Relaxed structures from a DFT study of the aqueous cleavage of the Ti-O bond of Ti(OH)2F-OTi(OH)3 (a cluster model of TiO2) by HF with H3O⁺; 3 further explicit waters, its parts already together

They can include metastable forms and fragments. Learned potentials proposed many of the starting structures.

The reactants' complex (2 F, 15 H, 10 O and 2 Ti atoms, charge +1, singlet), relaxed in B3LYP-D4 in a continuum of water:
29
pbc="F F F"
O 1.853 0.783 1.317
Ti 0.995 -0.413 2.467
O -0.407 0.461 3.257
O 2.129 -1.117 3.658
O 0.315 -1.605 1.298
Ti -0.436 -1.759 -0.36
O 1.094 -0.534 -1.028
O -0.369 -2.197 -2.414
F -0.995 -3.481 -0.215
F 0.324 1.57 -2.219
O 0.198 2.431 0.038
O -1.844 -0.716 -0.308
O -1.91 1.425 1.222
O -0.622 -0.147 -3.993
H 2.771 1.07 1.453
H -0.47 0.69 4.199
H 2.512 -2.008 3.713
H 0.807 0.241 -1.61
H -0.981 -2.887 -2.716
H -0.039 -0.162 -4.768
H -0.682 2.149 0.447
H -0.441 -1.424 -3.071
H 0.891 1.899 0.536
H -1.958 0.098 0.276
H 0.221 2.093 -0.971
H -1.518 1.147 2.089
H -2.73 1.906 1.414
H 1.586 -0.109 -0.286
H -0.294 0.594 -3.426

The products' complex (2 F, 15 H, 10 O and 2 Ti atoms, charge +1, singlet), relaxed in B3LYP-D4 in a continuum of water:
29
pbc="F F F"
O 0.375 -1.974 -0.189
Ti 2.045 -1.494 -0.724
O 3.039 -2.921 -1.17
O 1.864 -0.372 -2.174
O 2.859 -0.56 0.628
Ti -2.498 0.56 0.688
O -3.498 1.58 -0.372
O -1.738 -0.474 -1.011
F -3.565 -0.869 0.957
F -2.751 1.39 2.275
O -0.966 -0.674 1.824
O -0.828 1.803 0.385
O -0.184 1.391 -2.176
O 1.104 0.972 2.038
H 0.007 -1.729 0.692
H 2.797 -3.861 -1.144
H 2.467 -0.401 -2.935
H -3.482 2.537 -0.541
H -1.015 -1.127 -0.826
H 1.84 0.485 1.59
H -1.331 -1.123 2.604
H -1.334 0.153 -1.663
H -0.192 -0.131 2.137
H -0.495 1.816 -0.553
H 3.631 -0.891 1.116
H 0.63 0.835 -2.278
H -0.228 1.984 -2.941
H -0.04 1.647 0.972
H 1.487 1.447 2.791

An intermediate (2 F, 15 H, 10 O and 2 Ti atoms, charge +1, singlet), relaxed in B3LYP-D4 in a continuum of water:
29
pbc="F F F"
O 1.69 2.882 -0.322
Ti 2.567 1.363 0.227
O 3.061 0.443 -1.234
O 4.042 1.699 1.211
O 1.331 0.364 1.166
Ti 0.086 -0.825 1.552
O -1.513 -2.335 1.566
O -1.34 0.256 0.496
F -0.593 -0.155 3.099
F 1.057 -2.128 2.37
O -0.561 1.848 -1.478
O 0.45 -1.828 -0.276
O -3.578 -1.241 0.202
O 0.747 -0.329 -2.434
H 1.651 3.703 0.195
H 2.334 0.113 -1.824
H 4.064 2.085 2.103
H -1.724 -2.713 2.435
H -1.074 0.861 -0.256
H 0.196 0.479 -2.29
H 0.518 -1.302 -1.127
H -2.214 -0.151 0.277
H 0.175 2.401 -1.118
H -0.103 -2.604 -0.458
H -1.203 2.455 -1.877
H -4.404 -0.978 0.638
H -3.84 -1.611 -0.657
H -2.373 -2.096 1.14
H 0.552 -0.655 -3.326

An intermediate (2 F, 15 H, 10 O and 2 Ti atoms, charge +1, singlet), relaxed in B3LYP-D4 in a continuum of water:
29
pbc="F F F"
O 1.055 -0.947 -2.815
Ti 1.192 0.48 -1.683
O 2.819 1.266 -1.756
O -0.03 1.741 -1.994
O 0.923 -0.242 0.036
Ti -0.18 -1.808 0.836
O -1.571 -1.182 -0.639
O -0.812 -0.727 2.082
F -1.251 -3.258 1.09
F 1.288 -2.491 1.663
O -1.309 1.9 2.005
O 0.542 -2.894 -0.954
O 2.031 1.131 1.964
O -2.237 1.377 -0.514
H 0.45 -1.006 -3.573
H 3.64 0.793 -1.971
H -0.911 1.706 -1.528
H -1.907 -0.24 -0.598
H -0.988 0.254 2.118
H -3.128 1.702 -0.718
H 1.33 -3.439 -0.799
H 1.417 1.242 2.708
H -0.498 2.434 1.993
H 0.754 -2.323 -1.733
H -1.86 2.279 2.71
H 1.34 0.302 0.785
H 2.254 2.035 1.687
H -2.332 -1.76 -0.805
H -2.022 1.675 0.403
